Relaxed structures: P63/mmc MoS2(0001) on P63/mmc MoSe2(0001)

1 cell of MoS2(0001) on 1 of MoSe2(0001), with [2-1-10] along [11-20]; the film is strained by +4.3% and +4.3% in the plane and −1.7% along its normal. The learned potential PET-MAD placed the film on the substrate, for up to three pairs of terminations. DFT then relaxed up to 6 Å on each side of the interface, with the rest of the substrate held and the rest of the film rigid, and the same atoms of each slab alone.

The strained slab of P63/mmc MoS2(0001) alone (4 Mo and 8 S atoms), relaxed in r2SCAN+rVV10:
12
Lattice="3.31 0 0 -1.655 2.8665 0 0 0 34.56" pbc="T T F"
S 3.11 0.147 6.646
Mo -0.2 2.058 8.16
S 3.11 0.147 9.673
S 1.451 1.109 12.673
Mo -0.204 2.065 14.192
S 1.45 1.109 15.712
S -0.207 2.063 18.77
Mo 1.448 1.108 20.289
S -0.208 2.063 21.809
S 1.448 1.113 24.847
Mo -0.206 2.068 26.367
S 1.449 1.112 27.885
